Relaxed structures: Ta12S23Br

A second Br atom was put on S sites at different distances from the first, in Br-doped TaS2. All runs used one cell of 36 atoms, in which the atoms and the lattice relaxed.

Ta12S23Br (P31m), relaxed in r2SCAN+D3(BJ):
{"group": "P31m", "cell": {"a": 5.806, "c": 23.911}, "sites": [["Br", "1a", 0, 0, 0.9348], ["S", "1a", 0, 0, 0.187], ["S", "1a", 0, 0, 0.3154], ["S", "1a", 0, 0, 0.5627], ["S", "2b", "1/3", "2/3", 0.1867], ["S", "2b", "1/3", "2/3", 0.3154], ["S", "2b", "1/3", "2/3", 0.5627], ["S", "2b", "1/3", "2/3", 0.9374], ["S", "3c", 0, 0.3159, 0.0666], ["S", "3c", 0, 0.3333, 0.4355], ["S", "3c", 0, 0.334, 0.6827], ["S", "3c", 0, 0.3345, 0.8115], ["Ta", "3c", 0, 0.6251, 0.0049], ["Ta", "3c", 0, 0.6664, 0.2512], ["Ta", "3c", 0, 0.6666, 0.4991], ["Ta", "3c", 0, 0.6678, 0.7471]]}

Ta12S23Br (P31m), relaxed in rVV10:
{"group": "P31m", "cell": {"a": 5.882, "c": 24.034}, "sites": [["Br", "1a", 0, 0, 0.9337], ["S", "1a", 0, 0, 0.1865], ["S", "1a", 0, 0, 0.3162], ["S", "1a", 0, 0, 0.5634], ["S", "2b", "1/3", "2/3", 0.1861], ["S", "2b", "1/3", "2/3", 0.3162], ["S", "2b", "1/3", "2/3", 0.5634], ["S", "2b", "1/3", "2/3", 0.9364], ["S", "3c", 0, 0.3155, 0.0671], ["S", "3c", 0, 0.3333, 0.4349], ["S", "3c", 0, 0.3337, 0.6822], ["S", "3c", 0, 0.3343, 0.8122], ["Ta", "3c", 0, 0.6239, 0.0047], ["Ta", "3c", 0, 0.6664, 0.2513], ["Ta", "3c", 0, 0.6665, 0.4992], ["Ta", "3c", 0, 0.6673, 0.7472]]}

Ta12S23Br (P31m), relaxed in r2SCAN+D3(BJ)-ATM:
{"group": "P31m", "cell": {"a": 5.814, "c": 24.12}, "sites": [["Br", "1a", 0, 0, 0.9353], ["S", "1a", 0, 0, 0.1875], ["S", "1a", 0, 0, 0.3149], ["S", "1a", 0, 0, 0.562], ["S", "2b", "1/3", "2/3", 0.1873], ["S", "2b", "1/3", "2/3", 0.3149], ["S", "2b", "1/3", "2/3", 0.5621], ["S", "2b", "1/3", "2/3", 0.9381], ["S", "3c", 0, 0.3159, 0.0661], ["S", "3c", 0, 0.3333, 0.4361], ["S", "3c", 0, 0.3338, 0.6832], ["S", "3c", 0, 0.3343, 0.8108], ["Ta", "3c", 0, 0.6248, 0.005], ["Ta", "3c", 0, 0.6664, 0.2512], ["Ta", "3c", 0, 0.6666, 0.4991], ["Ta", "3c", 0, 0.6675, 0.747]]}

Ta6S11Br (P31m), close pair, relaxed in r2SCAN+D3(BJ):
{"group": "P31m", "cell": {"a": 5.82, "c": 24.09}, "sites": [["Br", "2b", "1/3", "2/3", 0.9358], ["S", "1a", 0, 0, 0.1886], ["S", "1a", 0, 0, 0.3163], ["S", "1a", 0, 0, 0.5616], ["S", "1a", 0, 0, 0.9355], ["S", "2b", "1/3", "2/3", 0.189], ["S", "2b", "1/3", "2/3", 0.3165], ["S", "2b", "1/3", "2/3", 0.5616], ["S", "3c", 0, 0.333, 0.8085], ["S", "3c", 0, 0.3331, 0.6809], ["S", "3c", 0, 0.3334, 0.4356], ["S", "3c", 0, 0.3487, 0.0685], ["Ta", "3c", 0, 0.6663, 0.7446], ["Ta", "3c", 0, 0.6666, 0.2527], ["Ta", "3c", 0, 0.6668, 0.4986], ["Ta", "3c", 0, 0.7152, 0.0081]]}

Ta6S11Br (P31m), close pair, relaxed in rVV10:
{"group": "P31m", "cell": {"a": 5.896, "c": 24.193}, "sites": [["Br", "2b", "1/3", "2/3", 0.9344], ["S", "1a", 0, 0, 0.1879], ["S", "1a", 0, 0, 0.317], ["S", "1a", 0, 0, 0.5624], ["S", "1a", 0, 0, 0.9346], ["S", "2b", "1/3", "2/3", 0.1883], ["S", "2b", "1/3", "2/3", 0.3171], ["S", "2b", "1/3", "2/3", 0.5623], ["S", "3c", 0, 0.333, 0.8093], ["S", "3c", 0, 0.3332, 0.6804], ["S", "3c", 0, 0.3334, 0.435], ["S", "3c", 0, 0.3482, 0.0691], ["Ta", "3c", 0, 0.6664, 0.7448], ["Ta", "3c", 0, 0.6667, 0.2527], ["Ta", "3c", 0, 0.6668, 0.4987], ["Ta", "3c", 0, 0.7149, 0.008]]}

Ta6S11Br (P31m), close pair, relaxed in r2SCAN+D3(BJ)-ATM:
{"group": "P31m", "cell": {"a": 5.829, "c": 24.293}, "sites": [["Br", "2b", "1/3", "2/3", 0.9365], ["S", "1a", 0, 0, 0.1892], ["S", "1a", 0, 0, 0.3158], ["S", "1a", 0, 0, 0.561], ["S", "1a", 0, 0, 0.9362], ["S", "2b", "1/3", "2/3", 0.1895], ["S", "2b", "1/3", "2/3", 0.316], ["S", "2b", "1/3", "2/3", 0.561], ["S", "3c", 0, 0.3331, 0.8077], ["S", "3c", 0, 0.3331, 0.6812], ["S", "3c", 0, 0.3334, 0.4362], ["S", "3c", 0, 0.3489, 0.0681], ["Ta", "3c", 0, 0.6663, 0.7444], ["Ta", "3c", 0, 0.6666, 0.2527], ["Ta", "3c", 0, 0.6667, 0.4986], ["Ta", "3c", 0, 0.7157, 0.0083]]}

Ta6S11Br (P31m), middle pair, relaxed in r2SCAN+D3(BJ):
{"group": "P31m", "cell": {"a": 5.811, "c": 24.154}, "sites": [["Br", "1a", 0, 0, 0.1827], ["Br", "1a", 0, 0, 0.9316], ["S", "1a", 0, 0, 0.3158], ["S", "1a", 0, 0, 0.5635], ["S", "2b", "1/3", "2/3", 0.192], ["S", "2b", "1/3", "2/3", 0.3203], ["S", "2b", "1/3", "2/3", 0.5635], ["S", "2b", "1/3", "2/3", 0.9341], ["S", "3c", 0, 0.3171, 0.062], ["S", "3c", 0, 0.333, 0.4377], ["S", "3c", 0, 0.334, 0.6823], ["S", "3c", 0, 0.3345, 0.8097], ["Ta", "3c", 0, 0.6252, 0.0007], ["Ta", "3c", 0, 0.6571, 0.2565], ["Ta", "3c", 0, 0.6665, 0.5007], ["Ta", "3c", 0, 0.6678, 0.746]]}

Ta6S11Br (P31m), middle pair, relaxed in rVV10:
{"group": "P31m", "cell": {"a": 5.888, "c": 24.267}, "sites": [["Br", "1a", 0, 0, 0.1815], ["Br", "1a", 0, 0, 0.9308], ["S", "1a", 0, 0, 0.3161], ["S", "1a", 0, 0, 0.5642], ["S", "2b", "1/3", "2/3", 0.1911], ["S", "2b", "1/3", "2/3", 0.3209], ["S", "2b", "1/3", "2/3", 0.5643], ["S", "2b", "1/3", "2/3", 0.9333], ["S", "3c", 0, 0.3168, 0.0627], ["S", "3c", 0, 0.333, 0.4372], ["S", "3c", 0, 0.3337, 0.6818], ["S", "3c", 0, 0.3344, 0.8104], ["Ta", "3c", 0, 0.624, 0.0007], ["Ta", "3c", 0, 0.6565, 0.2563], ["Ta", "3c", 0, 0.6664, 0.5008], ["Ta", "3c", 0, 0.6674, 0.7461]]}

Ta6S11Br (P31m), middle pair, relaxed in r2SCAN+D3(BJ)-ATM:
{"group": "P31m", "cell": {"a": 5.82, "c": 24.366}, "sites": [["Br", "1a", 0, 0, 0.1833], ["Br", "1a", 0, 0, 0.9322], ["S", "1a", 0, 0, 0.3152], ["S", "1a", 0, 0, 0.5629], ["S", "2b", "1/3", "2/3", 0.1927], ["S", "2b", "1/3", "2/3", 0.3199], ["S", "2b", "1/3", "2/3", 0.5629], ["S", "2b", "1/3", "2/3", 0.9347], ["S", "3c", 0, 0.3168, 0.0614], ["S", "3c", 0, 0.3331, 0.4383], ["S", "3c", 0, 0.3339, 0.6827], ["S", "3c", 0, 0.3344, 0.809], ["Ta", "3c", 0, 0.6248, 0.0007], ["Ta", "3c", 0, 0.657, 0.2566], ["Ta", "3c", 0, 0.6665, 0.5007], ["Ta", "3c", 0, 0.6676, 0.7458]]}

Ta6S11Br (P3), far pair, relaxed in r2SCAN+D3(BJ):
{"group": "P3", "cell": {"a": 5.812, "c": 24.107}, "sites": [["Br", "1b", "1/3", "2/3", 0.1815], ["Br", "1c", "2/3", "1/3", 0.9324], ["S", "1a", 0, 0, 0.1912], ["S", "1a", 0, 0, 0.3198], ["S", "1a", 0, 0, 0.5634], ["S", "1a", 0, 0, 0.9348], ["S", "1b", "1/3", "2/3", 0.3151], ["S", "1b", "1/3", "2/3", 0.5634], ["S", "1b", "1/3", "2/3", 0.9346], ["S", "1c", "2/3", "1/3", 0.1914], ["S", "1c", "2/3", "1/3", 0.3198], ["S", "1c", "2/3", "1/3", 0.5634], ["S", "3d", 0.0002, 0.3336, 0.4374], ["S", "3d", 0.0006, 0.3333, 0.6824], ["S", "3d", 0.0011, 0.3333, 0.81], ["S", "3d", 0.3508, 0.0184, 0.0628], ["Ta", "3d", 0, 0.6668, 0.5004], ["Ta", "3d", 0.0427, 0.7086, 0.0015], ["Ta", "3d", 0.3333, 0.3238, 0.2558], ["Ta", "3d", 0.3344, 0.3333, 0.7462]]}

Ta6S11Br (P3), far pair, relaxed in rVV10:
{"group": "P3", "cell": {"a": 5.889, "c": 24.221}, "sites": [["Br", "1b", "1/3", "2/3", 0.1802], ["Br", "1c", "2/3", "1/3", 0.9315], ["S", "1a", 0, 0, 0.1903], ["S", "1a", 0, 0, 0.3204], ["S", "1a", 0, 0, 0.5641], ["S", "1a", 0, 0, 0.934], ["S", "1b", "1/3", "2/3", 0.3154], ["S", "1b", "1/3", "2/3", 0.5641], ["S", "1b", "1/3", "2/3", 0.9338], ["S", "1c", "2/3", "1/3", 0.1906], ["S", "1c", "2/3", "1/3", 0.3204], ["S", "1c", "2/3", "1/3", 0.5641], ["S", "3d", 0.0003, 0.3337, 0.4368], ["S", "3d", 0.0004, 0.3333, 0.6819], ["S", "3d", 0.001, 0.3333, 0.8108], ["S", "3d", 0.3513, 0.019, 0.0635], ["Ta", "3d", 0.0439, 0.7099, 0.0015], ["Ta", "3d", 0.3332, 0.3332, 0.5005], ["Ta", "3d", 0.3332, 0.3232, 0.2556], ["Ta", "3d", 0.334, 0.3333, 0.7463]]}

Ta6S11Br (P3), far pair, relaxed in r2SCAN+D3(BJ)-ATM:
{"group": "P3", "cell": {"a": 5.82, "c": 24.318}, "sites": [["Br", "1b", "1/3", "2/3", 0.1821], ["Br", "1c", "2/3", "1/3", 0.9329], ["S", "1a", 0, 0, 0.1919], ["S", "1a", 0, 0, 0.3194], ["S", "1a", 0, 0, 0.5628], ["S", "1a", 0, 0, 0.9354], ["S", "1b", "1/3", "2/3", 0.3146], ["S", "1b", "1/3", "2/3", 0.5628], ["S", "1b", "1/3", "2/3", 0.9352], ["S", "1c", "2/3", "1/3", 0.1921], ["S", "1c", "2/3", "1/3", 0.3194], ["S", "1c", "2/3", "1/3", 0.5628], ["S", "3d", 0.0002, 0.3336, 0.438], ["S", "3d", 0.0005, 0.3333, 0.6828], ["S", "3d", 0.001, 0.3333, 0.8093], ["S", "3d", 0.3509, 0.0183, 0.0622], ["Ta", "3d", 0.0427, 0.7089, 0.0015], ["Ta", "3d", 0.3332, 0.3332, 0.5004], ["Ta", "3d", 0.3333, 0.3236, 0.2559], ["Ta", "3d", 0.3343, 0.3333, 0.746]]}
